Relaxed structures from a DFT study of Pd on Si's site paired with one Si vacancy in Pd2Si (P-62m)

They can include metastable forms and reference structures, such as a clean host or a free molecule. Learned potentials proposed many of the starting structures, and made any amorphous part.

A periodic cell (Pd91Si43), relaxed in r2SCAN:
134
Lattice="0 -11.2088 0 9.7071 5.6044 0 0 0 17.506" pbc="T T T"
Si 0.025 -3.728 0.008
Pd 7.343 1.521 0.008
Pd 4.098 -7.075 0.102
Pd 8.007 -5.662 0.079
Si 3.251 -1.887 0.087
Pd 1.848 -3.319 1.616
Pd 5.357 -2.257 1.572
Pd 9.047 -0.056 1.64
Pd 2.598 0.113 1.646
Pd 1.821 -7.697 1.733
Pd 8.436 -3.367 1.659
Si 6.469 -0.039 1.699
Pd 5.127 2.023 1.68
Pd 5.721 -5.415 1.797
Si 0.151 -0.13 1.772
Pd 8.686 3.295 1.819
Si 3.197 -5.464 1.862
Si 6.513 3.702 2.975
Pd 4.164 -7.217 3.275
Si 6.464 -3.677 3.322
Pd 0.835 -9.724 3.399
Si 0.038 -7.427 3.407
Pd 8.063 -5.615 3.351
Pd 1.435 -5.425 3.435
Pd 3.907 -3.627 3.427
Pd 7.359 -1.449 3.384
Si 3.262 1.817 3.373
Pd 4.675 -0.221 3.521
Pd 7.27 1.438 3.462
Pd 1.263 -1.451 3.689
Pd 9.57 2.182 4.813
Pd 1.789 -7.83 5.246
Pd 3.542 -5.667 5.226
Si 9.644 -5.614 5.201
Pd 6.078 -5.067 5.225
Si 2.117 -3.848 5.151
Pd 8.508 -3.364 5.234
Pd 5.582 -2.339 5.232
Si 3.327 -1.722 5.205
Si 6.486 -0.001 5.225
Pd 7.381 3.698 5.198
Pd 9.039 -0.416 5.262
Pd 2.575 0.478 5.264
Pd 4.974 2.101 5.273
Pd 1.054 -1.545 6.754
Pd 1.491 -5.524 6.998
Pd 3.805 -3.549 6.987
Pd 4.708 -0.211 6.975
Pd 7.328 1.483 6.958
Pd 0.822 -9.77 7.069
Si 0.016 -7.502 7.07
Pd 8.044 -5.61 7.095
Si 6.428 -3.671 7.124
Pd 7.345 -1.459 7.107
Si 9.674 1.896 7.138
Pd 4.088 -7.21 7.229
Si 3.252 1.796 7.155
Si 6.432 -7.454 7.38
Si 3.195 -5.448 8.644
Pd 5.697 -5.37 8.653
Si 0.097 -0.089 8.733
Pd 8.566 3.358 8.736
Pd 1.788 -7.736 8.771
Pd 8.453 -3.373 8.81
Pd 2.56 0.034 8.806
Si 6.465 -0.033 8.769
Pd 9.04 0.035 8.781
Pd 5.18 2.043 8.774
Pd 1.738 -3.414 8.851
Pd 5.333 -2.281 8.888
Pd 4.097 -7.08 10.351
Pd 7.976 -5.638 10.423
Si 3.236 -1.873 10.418
Pd 0.836 -9.739 10.52
Pd 4.041 -4.113 10.514
Pd 4.762 -0.045 10.547
Pd 7.337 1.498 10.514
Si 3.226 1.85 10.493
Si 6.454 3.724 10.538
Si 0.025 -7.473 10.591
Pd 1.548 -5.616 10.563
Si 6.478 -3.723 10.561
Pd 0.88 -1.451 10.584
Pd 7.388 -1.438 10.563
Si 0.014 -3.736 10.652
Pd 2.055 -7.859 12.222
Si 3.28 -5.649 12.23
Pd 5.782 -5.645 12.187
Pd 8.382 -3.431 12.235
Pd 5.152 2.218 12.206
Pd 8.421 3.424 12.247
Si 9.674 -5.579 12.257
Pd 1.99 -3.386 12.296
Pd 5.222 -2.226 12.272
Si 6.471 0.013 12.265
Pd 9.037 0.047 12.293
Pd 2.558 0.068 12.298
Pd 0.811 -9.681 13.99
Si 3.226 -9.34 14.003
Si 6.47 -7.463 14
Si 0.016 -7.445 14.018
Pd 4.118 -7.091 14.004
Pd 1.567 -5.635 13.985
Pd 7.967 -5.605 13.99
Pd 4.13 -4.165 13.985
Si 0.032 -3.722 13.997
Si 6.478 -3.719 14.003
Si 3.247 -1.873 14.006
Pd 0.852 -1.456 13.989
Pd 7.364 -1.463 14.011
Pd 4.779 0.012 14.002
Pd 7.311 1.519 13.973
Si 9.674 -5.586 15.732
Pd 8.384 -3.45 15.747
Pd 1.995 -3.381 15.691
Pd 5.207 -2.234 15.701
Pd 2.545 0.084 15.683
Si 6.495 0.051 15.722
Pd 9.053 0.12 15.713
Pd 8.445 3.398 15.735
Pd 2.013 -7.822 15.76
Si 3.272 -5.623 15.754
Pd 5.799 -5.639 15.796
Pd 5.196 2.231 15.777
Si 3.224 -9.342 17.442
Si 0.025 -7.442 17.441
Si 6.5 -3.739 17.422
Pd 0.895 -1.44 17.398
Pd 7.378 -1.445 17.373
Pd 4.764 -0.049 17.402
Pd 0.828 -9.716 17.477
Si 6.463 -7.475 17.473
Pd 1.567 -5.586 17.45
Pd 4.074 -4.126 17.476

A periodic cell (Pd91Si43), relaxed in r2SCAN:
134
Lattice="0 -11.2088 0 9.7071 5.6044 0 0 0 17.506" pbc="T T T"
Pd 1.496 -5.489 0.046
Pd 0.794 -1.594 0.068
Pd 7.462 1.448 0.069
Si 0.017 -3.75 0.988
Si 0.021 -11.151 1.722
Pd 1.967 -7.792 1.746
Pd 8.516 -3.328 1.716
Pd 5.134 -2.223 1.736
Si 6.438 -0.046 1.741
Pd 2.579 0.125 1.667
Pd 5.105 2.145 1.687
Pd 5.801 -5.675 1.772
Pd 2.277 -3.281 1.764
Pd 9.024 -0.35 1.758
Pd 8.184 3.557 1.765
Si 3.236 -5.633 1.861
Pd 0.886 -9.708 3.501
Si 0.055 -7.466 3.544
Si 6.468 -7.468 3.534
Pd 8.045 -5.509 3.501
Pd 0.064 -3.806 3.464
Si 3.268 -1.897 3.516
Pd 7.239 -1.547 3.504
Pd 0.913 -1.332 3.47
Pd 4.718 -0.02 3.498
Pd 7.179 1.428 3.5
Si 3.253 1.879 3.513
Pd 4.139 -7.133 3.567
Pd 4.155 -4.224 3.6
Si 6.447 -3.77 3.593
Pd 1.736 -5.78 3.795
Pd 8.229 3.538 5.25
Pd 5.862 -5.692 5.274
Pd 8.52 -3.351 5.284
Pd 2.232 -3.208 5.269
Pd 5.124 -2.179 5.288
Pd 8.96 -0.312 5.26
Si 0.035 0.019 5.279
Pd 2.57 0.046 5.342
Si 6.426 -0.032 5.284
Pd 5.124 2.129 5.337
Pd 2.111 -8.025 5.356
Si 0.046 -3.789 6.045
Pd 1.521 -5.545 6.851
Pd 4.134 -4.201 6.948
Si 0.04 -7.48 7.014
Pd 4.112 -7.071 7.001
Pd 8.018 -5.555 7.037
Si 6.442 -3.773 7
Pd 0.765 -1.599 6.997
Pd 7.28 -1.547 7.043
Pd 7.469 1.456 6.962
Si 6.473 3.73 7.004
Pd 0.851 -9.767 7.101
Si 3.238 -1.912 7.063
Pd 4.768 -0.026 7.1
Si 3.26 1.869 7.126
Pd 1.923 -7.744 8.7
Si 3.222 -5.586 8.67
Pd 2.519 -0.138 8.742
Si 6.546 -0.013 8.75
Pd 5.331 2.235 8.716
Pd 5.802 -5.613 8.78
Pd 2.086 -3.365 8.765
Pd 8.436 -3.39 8.824
Pd 5.196 -2.259 8.794
Pd 9.059 -0.183 8.773
Pd 8.259 3.458 8.806
Si 9.674 5.544 8.778
Si 0.011 -3.766 10.377
Pd 0.912 -9.743 10.47
Si 0.006 -7.479 10.521
Pd 4.073 -7.119 10.465
Pd 1.551 -5.594 10.495
Pd 4.115 -4.177 10.548
Si 6.469 -3.749 10.547
Si 3.236 -1.905 10.507
Pd 0.827 -1.529 10.499
Pd 4.758 0.016 10.455
Pd 7.367 1.436 10.51
Si 3.254 1.859 10.466
Si 6.481 3.724 10.539
Pd 8.005 -5.577 10.573
Pd 7.295 -1.502 10.561
Pd 5.224 2.207 12.248
Pd 1.934 -7.809 12.261
Si 3.228 -5.653 12.255
Pd 5.777 -5.712 12.26
Pd 1.961 -3.398 12.259
Pd 8.549 -3.36 12.256
Pd 5.105 -2.157 12.257
Pd 2.564 -0.066 12.251
Si 0.054 -0.007 12.251
Si 6.442 0.01 12.257
Pd 9.053 -0.023 12.258
Pd 8.43 3.366 12.253
Pd 0.9 -9.751 14.047
Si 0.005 -7.477 13.989
Pd 4.079 -7.131 14.032
Pd 1.54 -5.579 14.012
Pd 8.019 -5.58 13.95
Pd 4.127 -4.169 13.959
Si 6.48 -3.753 13.952
Si 3.234 -1.891 13.988
Pd 0.823 -1.508 14.01
Pd 7.293 -1.504 13.954
Pd 7.358 1.449 14
Si 3.238 1.855 14.025
Si 6.493 3.725 13.976
Si 0.007 -3.747 14.137
Pd 4.751 0.028 14.053
Pd 5.81 -5.653 15.717
Pd 8.426 -3.398 15.71
Pd 2.104 -3.32 15.722
Pd 5.186 -2.24 15.708
Pd 9.037 -0.151 15.715
Pd 8.286 3.455 15.73
Pd 1.911 -7.738 15.777
Si 3.229 -5.586 15.76
Pd 2.519 -0.127 15.793
Si 6.53 0.002 15.755
Pd 5.32 2.24 15.804
Si 9.688 5.543 15.767
Pd 0.866 -9.718 17.435
Si 0.008 -7.464 17.442
Pd 4.779 -0.024 17.437
Si 3.248 1.867 17.413
Pd 4.074 -7.079 17.498
Pd 8.003 -5.553 17.493
Pd 4.149 -4.196 17.488
Si 6.472 -3.751 17.476
Si 3.249 -1.897 17.464
Pd 7.273 -1.517 17.469
Si 6.466 3.726 17.502

A periodic cell (Pd91Si43), relaxed in r2SCAN:
134
Lattice="0 -11.2088 0 9.7071 5.6044 0 0 0 17.506" pbc="T T T"
Pd 1.49 -5.707 0.061
Pd 0.847 -1.464 0.068
Si 9.702 1.88 0.082
Si 9.698 -1.851 0.848
Pd 5.143 -2.196 1.649
Pd 2.285 -8.01 1.735
Pd 5.829 -5.723 1.726
Si 9.692 -5.509 1.738
Pd 8.094 -3.565 1.687
Pd 2.087 -3.385 1.7
Si 6.42 0.025 1.725
Pd 2.549 0.178 1.655
Pd 8.935 0.289 1.71
Pd 5.085 2.183 1.729
Pd 8.287 3.446 1.718
Si 3.297 -5.697 1.759
Pd 0.004 -7.481 3.197
Pd 4.198 -4.157 3.444
Si 3.221 -1.925 3.376
Pd 0.917 -1.358 3.394
Pd 8.051 -5.595 3.518
Pd 7.155 -1.454 3.494
Pd 4.681 -0.063 3.476
Si 6.496 3.723 3.457
Pd 4.154 -7.123 3.631
Pd 1.764 -5.638 3.569
Si 6.514 -3.729 3.581
Pd 7.135 1.442 3.561
Si 3.239 1.84 3.596
Pd 0.922 -9.811 3.671
Pd 0.014 -3.734 3.8
Pd 5.837 -5.574 5.309
Si 3.328 -5.52 5.276
Pd 8.303 -3.427 5.315
Pd 2.297 -3.197 5.305
Pd 5.101 -2.228 5.318
Pd 8.939 -0.31 5.308
Si 0.003 -0.082 5.296
Si 6.377 -0.064 5.296
Pd 4.993 2.055 5.348
Pd 8.112 3.563 5.321
Pd 2.585 -0.115 5.38
Si 9.694 1.836 6.149
Pd 0.863 -9.686 6.906
Pd 1.501 -5.542 6.907
Pd 4.03 -7.104 6.951
Si 9.665 -1.858 7.002
Pd 0.755 -1.615 7.048
Pd 7.382 1.46 6.978
Si 6.423 -7.487 7.065
Pd 8.008 -5.573 7.101
Pd 4.144 -4.179 7.127
Si 6.477 -3.762 7.131
Pd 7.24 -1.52 7.078
Si 3.24 1.825 7.109
Si 3.224 -1.898 7.163
Pd 4.769 -0.053 7.151
Pd 1.871 -7.78 8.678
Pd 2.474 -0.007 8.722
Pd 5.253 2.251 8.746
Si 3.186 -5.666 8.752
Pd 5.777 -5.743 8.811
Si 9.699 -5.591 8.761
Pd 2.043 -3.38 8.814
Pd 8.499 -3.359 8.784
Pd 9.033 -0.129 8.773
Si 6.531 0.018 8.789
Pd 8.268 3.441 8.835
Pd 5.21 -2.256 8.857
Si 9.694 1.862 10.352
Pd 0.868 -9.722 10.516
Pd 4.034 -7.13 10.529
Pd 1.512 -5.606 10.499
Pd 7.998 -5.567 10.547
Pd 4.102 -4.183 10.526
Si 3.224 -1.906 10.51
Pd 0.84 -1.486 10.475
Pd 4.729 -0.001 10.459
Pd 7.327 1.455 10.538
Si 3.215 1.85 10.534
Si 6.459 -7.477 10.588
Si 6.468 -3.743 10.566
Si 9.695 -1.864 10.561
Pd 7.311 -1.494 10.555
Pd 1.926 -3.409 12.236
Pd 5.155 -2.199 12.25
Pd 2.546 -0.017 12.249
Pd 8.486 3.358 12.226
Pd 1.879 -7.792 12.283
Si 3.192 -5.607 12.26
Pd 5.768 -5.621 12.263
Pd 8.463 -3.38 12.29
Si 0.024 -0.013 12.254
Si 6.429 -0.014 12.257
Pd 9.032 -0.003 12.268
Pd 5.145 2.163 12.25
Pd 0.842 -9.742 14.02
Si 3.216 -9.344 13.991
Pd 4.085 -7.079 13.966
Pd 8.007 -5.665 13.965
Pd 1.516 -5.604 14.02
Pd 4.061 -4.112 14.006
Si 6.472 -3.746 13.951
Si 3.224 -1.885 14.015
Pd 0.878 -1.497 14.006
Pd 7.328 -1.46 13.996
Pd 4.73 -0.028 14.033
Pd 7.291 1.494 13.957
Si 9.691 1.86 13.96
Si 6.461 3.728 13.966
Si 9.697 -1.864 14.168
Pd 2.033 -7.855 15.7
Si 3.194 -5.609 15.747
Pd 5.787 -5.591 15.677
Pd 8.299 -3.457 15.666
Si 0.001 -0.019 15.747
Si 6.506 -0.002 15.738
Pd 9.033 0.18 15.735
Pd 5.174 2.201 15.685
Pd 8.511 3.331 15.742
Pd 1.893 -3.439 15.829
Pd 5.247 -2.239 15.764
Pd 2.5 0.014 15.79
Si 3.222 -9.344 17.381
Si 6.472 -7.459 17.404
Pd 4.131 -7.073 17.416
Pd 8.004 -5.64 17.411
Si 6.465 -3.735 17.388
Pd 4.758 -0.009 17.434
Pd 0.749 -9.6 17.473
Pd 4.115 -4.18 17.479
Si 3.232 -1.893 17.478
Pd 7.417 -1.462 17.497
Pd 7.241 1.518 17.463

A periodic cell (Pd91Si43), relaxed in r2SCAN:
134
Lattice="0 -11.2088 0 9.7071 5.6044 0 0 0 17.506" pbc="T T T"
Pd 1.49 -5.46 0.04
Pd 0.789 -1.564 0.061
Pd 7.457 1.477 0.062
Si 0.011 -3.72 0.982
Si 0.016 -11.122 1.716
Pd 1.96 -7.762 1.74
Pd 8.51 -3.299 1.71
Pd 5.129 -2.194 1.73
Si 6.432 -0.017 1.735
Pd 2.573 0.155 1.661
Pd 5.099 2.173 1.681
Pd 5.795 -5.646 1.765
Pd 2.271 -3.252 1.758
Pd 9.019 -0.32 1.752
Pd 8.179 3.586 1.758
Si 3.23 -5.603 1.855
Pd 0.881 -9.678 3.495
Si 3.247 -9.301 3.507
Si 0.049 -7.436 3.538
Si 6.463 -7.439 3.528
Pd 8.039 -5.48 3.495
Pd 0.058 -3.776 3.458
Si 3.262 -1.868 3.51
Pd 7.233 -1.518 3.498
Pd 0.908 -1.303 3.464
Pd 4.713 0.009 3.492
Pd 7.174 1.457 3.494
Pd 4.134 -7.104 3.56
Pd 4.15 -4.195 3.594
Si 6.441 -3.741 3.59
Pd 1.732 -5.75 3.79
Pd 8.223 3.567 5.244
Si 0.029 -11.161 5.272
Pd 5.856 -5.664 5.268
Pd 8.514 -3.322 5.277
Pd 2.226 -3.178 5.263
Pd 5.119 -2.15 5.282
Pd 8.954 -0.283 5.254
Si 6.42 -0.003 5.278
Pd 2.564 0.075 5.336
Pd 5.118 2.158 5.331
Pd 2.105 -7.996 5.35
Si 0.041 -3.759 6.039
Pd 1.516 -5.516 6.845
Pd 4.129 -4.172 6.942
Si 0.034 -7.451 7.008
Si 6.468 -7.449 6.999
Pd 4.107 -7.042 6.996
Pd 8.012 -5.525 7.031
Si 6.437 -3.744 6.994
Pd 0.76 -1.57 6.991
Pd 7.275 -1.518 7.037
Pd 7.463 1.485 6.956
Pd 0.845 -9.738 7.095
Si 3.254 -9.311 7.121
Si 3.232 -1.883 7.058
Pd 4.762 0.004 7.094
Pd 1.917 -7.714 8.694
Si 3.217 -5.557 8.664
Pd 2.514 -0.108 8.736
Si 6.541 0.016 8.743
Pd 5.325 2.264 8.71
Pd 5.796 -5.583 8.774
Pd 8.429 -3.361 8.818
Pd 2.081 -3.336 8.759
Pd 5.191 -2.231 8.788
Pd 9.054 -0.154 8.767
Pd 8.253 3.487 8.8
Si 9.669 5.573 8.772
Si 0.005 -3.737 10.37
Pd 4.752 0.045 10.449
Pd 0.906 -9.714 10.464
Si 3.248 -9.321 10.46
Si 6.475 -7.456 10.533
Si 0 -7.45 10.515
Pd 4.067 -7.09 10.459
Pd 1.545 -5.564 10.489
Pd 4.109 -4.147 10.542
Si 6.464 -3.72 10.542
Si 3.231 -1.876 10.501
Pd 0.822 -1.5 10.493
Pd 7.361 1.465 10.504
Pd 7.999 -5.549 10.567
Pd 7.289 -1.472 10.555
Si 3.222 -5.624 12.248
Pd 8.542 -3.331 12.249
Si 0.048 0.022 12.245
Pd 2.558 -0.036 12.245
Pd 5.218 2.236 12.241
Pd 8.426 3.394 12.247
Pd 1.928 -7.78 12.255
Pd 5.771 -5.683 12.254
Pd 1.956 -3.369 12.253
Pd 5.099 -2.128 12.251
Si 6.437 0.039 12.251
Pd 9.047 0.007 12.252
Pd 8.013 -5.551 13.944
Si 6.474 -3.724 13.946
Pd 7.288 -1.475 13.948
Pd 0.894 -9.722 14.04
Si 3.232 -9.324 14.02
Si 6.487 -7.455 13.97
Pd 4.073 -7.102 14.026
Pd 1.535 -5.55 14.005
Pd 4.122 -4.14 13.953
Si 3.228 -1.861 13.983
Si 9.706 -1.843 13.983
Pd 0.818 -1.478 14.004
Pd 4.746 0.057 14.047
Pd 7.352 1.479 13.994
Si 0.001 -3.718 14.13
Pd 5.804 -5.625 15.711
Pd 8.42 -3.369 15.704
Pd 2.098 -3.291 15.716
Pd 5.181 -2.211 15.702
Pd 9.032 -0.122 15.709
Si 6.524 0.031 15.748
Pd 8.28 3.484 15.724
Pd 1.905 -7.709 15.771
Si 3.223 -5.557 15.754
Pd 2.513 -0.097 15.787
Pd 5.314 2.269 15.798
Si 9.682 5.572 15.76
Pd 0.86 -9.688 17.429
Si 3.243 -9.313 17.407
Si 0.002 -7.435 17.436
Pd 4.773 0.005 17.431
Si 6.46 -7.453 17.496
Pd 4.067 -7.05 17.492
Pd 7.998 -5.524 17.486
Pd 4.144 -4.167 17.482
Si 6.467 -3.722 17.471
Si 3.244 -1.868 17.457
Pd 7.267 -1.488 17.463

A periodic cell (Pd91Si43), relaxed in r2SCAN:
134
Lattice="0 -11.2088 0 9.7071 5.6044 0 0 0 17.506" pbc="T T T"
Pd 0.925 -9.715 0.046
Pd 1.566 -5.566 0.021
Si 3.252 -1.878 0.011
Pd 0.843 -1.501 0.018
Pd 7.382 1.463 0.005
Pd 4.088 -7.092 0.05
Si 0.025 -3.738 0.139
Pd 4.772 0.044 0.062
Si 3.267 1.886 0.05
Pd 5.817 -5.587 1.735
Pd 8.447 -3.365 1.691
Pd 5.211 -2.233 1.722
Pd 9.074 -0.156 1.742
Pd 8.274 3.485 1.71
Si 9.688 5.571 1.738
Pd 1.936 -7.716 1.815
Si 3.237 -5.559 1.845
Pd 2.101 -3.338 1.75
Pd 2.534 -0.108 1.774
Si 6.561 0.015 1.766
Pd 5.347 2.262 1.8
Pd 0.864 -9.739 3.415
Si 3.274 -9.313 3.389
Pd 4.782 0.002 3.415
Si 0.054 -7.452 3.502
Si 6.488 -7.452 3.512
Pd 4.126 -7.045 3.514
Pd 8.032 -5.528 3.479
Si 6.457 -3.746 3.516
Si 3.253 -1.885 3.451
Pd 0.781 -1.571 3.518
Pd 7.295 -1.52 3.472
Pd 4.149 -4.174 3.568
Pd 7.483 1.484 3.554
Pd 1.536 -5.518 3.664
Si 0.062 -3.761 4.47
Si 0.05 -11.162 5.237
Pd 2.124 -7.998 5.159
Pd 5.876 -5.667 5.243
Pd 8.533 -3.324 5.232
Pd 2.247 -3.18 5.247
Pd 5.139 -2.152 5.227
Si 6.44 -0.005 5.231
Pd 2.584 0.076 5.174
Pd 5.137 2.155 5.179
Pd 8.974 -0.284 5.256
Pd 8.244 3.565 5.266
Pd 1.755 -5.75 6.715
Pd 4.171 -4.197 6.917
Si 6.463 -3.743 6.92
Pd 0.9 -9.68 7.015
Si 3.266 -9.304 7.004
Si 0.071 -7.437 6.971
Si 6.483 -7.442 6.982
Pd 4.154 -7.107 6.951
Pd 8.059 -5.482 7.015
Si 3.283 -1.87 7
Pd 7.254 -1.519 7.011
Pd 0.929 -1.304 7.045
Pd 4.733 0.007 7.018
Pd 7.195 1.455 7.015
Pd 0.08 -3.779 7.053
Si 3.249 -5.605 8.654
Pd 5.816 -5.65 8.745
Si 0.036 -11.124 8.794
Pd 1.976 -7.76 8.768
Pd 2.292 -3.254 8.752
Pd 8.527 -3.302 8.8
Pd 5.15 -2.195 8.78
Pd 9.039 -0.323 8.758
Si 6.453 -0.019 8.775
Pd 2.593 0.154 8.848
Pd 5.122 2.171 8.829
Pd 8.2 3.584 8.751
Si 0.032 -3.722 9.528
Pd 0.81 -1.566 10.448
Pd 7.478 1.475 10.448
Si 6.48 -7.456 10.519
Pd 4.086 -7.052 10.522
Pd 1.51 -5.461 10.47
Pd 8.018 -5.527 10.529
Pd 4.165 -4.169 10.533
Si 6.488 -3.724 10.544
Pd 0.88 -9.69 10.585
Si 3.263 -9.315 10.608
Si 0.022 -7.436 10.579
Si 3.265 -1.87 10.559
Pd 7.288 -1.49 10.553
Pd 4.793 0.003 10.585
Pd 1.924 -7.711 12.246
Pd 2.533 -0.097 12.228
Pd 5.335 2.268 12.217
Si 3.244 -5.56 12.262
Pd 5.824 -5.629 12.304
Pd 8.44 -3.372 12.312
Pd 2.12 -3.293 12.3
Pd 5.2 -2.213 12.313
Pd 9.052 -0.125 12.308
Si 6.544 0.029 12.267
Pd 8.302 3.481 12.292
Si 9.703 5.571 12.255
Si 0.022 -3.719 13.883
Pd 0.913 -9.724 13.976
Si 3.252 -9.326 13.997
Si 0.019 -7.45 14.033
Pd 4.093 -7.105 13.99
Pd 1.555 -5.551 14.01
Si 3.249 -1.863 14.033
Pd 0.84 -1.48 14.01
Pd 4.766 0.056 13.968
Pd 7.373 1.476 14.022
Si 6.508 3.751 14.046
Pd 8.033 -5.554 14.072
Pd 4.143 -4.143 14.063
Si 6.495 -3.727 14.07
Pd 7.307 -1.478 14.068
Pd 1.947 -7.781 15.76
Pd 5.791 -5.686 15.762
Si 3.242 -5.625 15.767
Pd 1.977 -3.37 15.763
Pd 8.56 -3.334 15.766
Pd 5.118 -2.13 15.765
Si 0.069 0.019 15.771
Pd 2.579 -0.038 15.771
Si 6.456 0.037 15.764
Pd 9.068 0.002 15.764
Pd 5.239 2.234 15.774
Pd 8.449 3.39 15.768
Pd 8.02 -5.552 17.447
Si 0.02 -7.452 17.5
Pd 4.13 -4.15 17.474
Si 6.484 -3.723 17.473
Pd 7.309 -1.475 17.461
Si 6.495 3.75 17.482

A periodic cell (Pd91Si43), relaxed in r2SCAN:
134
Lattice="0 -11.2088 0 9.7071 5.6044 0 0 0 17.506" pbc="T T T"
Pd 0.884 -9.717 0.036
Pd 0.73 -1.613 0.013
Pd 7.502 1.462 0.001
Pd 4.046 -7.101 0.092
Pd 1.449 -5.435 0.054
Si 0.003 -3.763 1.272
Pd 8.919 -0.422 1.608
Si 9.669 -5.621 1.743
Pd 5.81 -5.512 1.727
Pd 8.384 -3.38 1.703
Pd 2.307 -3.151 1.69
Pd 5.123 -2.211 1.748
Pd 2.512 -0.101 1.745
Si 6.477 -0.03 1.73
Pd 5.392 2.209 1.743
Pd 8.14 3.572 1.722
Pd 1.831 -7.629 1.823
Si 3.186 -5.515 1.839
Si 3.25 -9.323 3.052
Pd 1.011 -4.993 3.285
Pd 4.132 -7.122 3.378
Si 9.696 -1.874 3.413
Pd 0.876 -9.722 3.454
Pd 8.01 -5.506 3.519
Si 3.25 -1.814 3.479
Pd 0.699 -1.628 3.454
Pd 7.217 -1.52 3.506
Pd 4.771 0.093 3.5
Pd 7.652 1.412 3.501
Si 6.493 3.719 3.488
Pd 4.105 -4.189 3.582
Si 6.412 -3.755 3.577
Pd 2.665 -8.58 5.25
Pd 2.601 -5.906 5.25
Pd 5.763 -5.755 5.249
Si 0.022 -3.814 5.248
Pd 8.526 -3.337 5.249
Pd 2.249 -3.133 5.249
Pd 5.091 -2.13 5.249
Pd 9.104 -0.495 5.249
Pd 2.504 -0.228 5.249
Si 0.043 -0.013 5.249
Si 6.521 0.05 5.249
Pd 5.5 2.319 5.249
Pd 8.205 3.56 5.249
Pd 4.105 -4.189 6.916
Si 6.412 -3.755 6.92
Pd 0.876 -9.722 7.043
Pd 8.01 -5.506 6.979
Si 3.25 -1.814 7.019
Pd 0.699 -1.628 7.043
Pd 7.217 -1.52 6.992
Pd 4.771 0.093 6.997
Pd 7.653 1.412 6.997
Si 6.493 3.719 7.01
Pd 4.132 -7.122 7.12
Si 9.695 -1.874 7.083
Pd 1.01 -4.992 7.213
Si 3.25 -9.323 7.447
Pd 1.83 -7.627 8.673
Si 3.187 -5.515 8.659
Si 9.67 -5.621 8.755
Pd 5.81 -5.511 8.771
Pd 8.383 -3.381 8.795
Pd 2.307 -3.151 8.808
Pd 5.124 -2.211 8.75
Pd 2.512 -0.102 8.753
Si 6.477 -0.031 8.768
Pd 5.392 2.208 8.755
Pd 8.141 3.572 8.775
Pd 8.92 -0.424 8.89
Si 0.002 -3.763 9.225
Pd 4.046 -7.101 10.405
Pd 1.449 -5.435 10.443
Pd 0.884 -9.717 10.461
Pd 0.729 -1.614 10.485
Pd 4.734 0.031 10.505
Pd 7.502 1.462 10.496
Si 3.234 -9.332 10.62
Pd 8.008 -5.548 10.565
Pd 4.115 -4.176 10.573
Si 6.442 -3.769 10.601
Si 3.215 -1.872 10.64
Si 9.671 -1.872 10.632
Pd 7.187 -1.539 10.608
Si 6.472 3.733 10.558
Pd 1.899 -7.741 12.193
Si 3.185 -5.623 12.221
Pd 2.497 -0.079 12.221
Si 0.002 -0.022 12.24
Si 6.471 0.044 12.247
Pd 5.289 2.261 12.201
Pd 5.761 -5.725 12.254
Pd 8.496 -3.366 12.281
Pd 2.047 -3.33 12.323
Pd 5.076 -2.164 12.319
Pd 9.024 -0.14 12.304
Pd 8.273 3.463 12.325
Pd 0.894 -9.722 14.002
Si 3.212 -9.331 14.004
Si 6.459 -7.463 14.003
Pd 4.033 -7.132 14.002
Pd 1.528 -5.579 14.002
Pd 7.989 -5.519 14.002
Pd 4.132 -4.213 14.001
Si 6.444 -3.737 14.001
Si 3.209 -1.885 14.001
Si 9.679 -1.862 14.002
Pd 0.791 -1.482 14.002
Pd 7.234 -1.501 14.001
Pd 4.72 0.079 14.002
Pd 7.345 1.446 14.002
Si 9.699 1.869 14.001
Pd 5.761 -5.724 15.75
Pd 8.495 -3.366 15.723
Pd 2.048 -3.329 15.681
Pd 5.076 -2.164 15.685
Pd 9.024 -0.142 15.699
Pd 8.274 3.463 15.679
Pd 1.898 -7.74 15.811
Si 3.185 -5.622 15.783
Pd 2.497 -0.08 15.783
Si 0.002 -0.023 15.763
Si 6.471 0.043 15.757
Pd 5.289 2.26 15.802
Si 3.234 -9.331 17.385
Pd 8.008 -5.548 17.439
Pd 4.115 -4.176 17.431
Si 6.442 -3.769 17.403
Si 3.216 -1.871 17.365
Si 9.671 -1.872 17.373
Pd 7.186 -1.539 17.396
Si 6.472 3.733 17.445
Pd 4.734 0.032 17.499
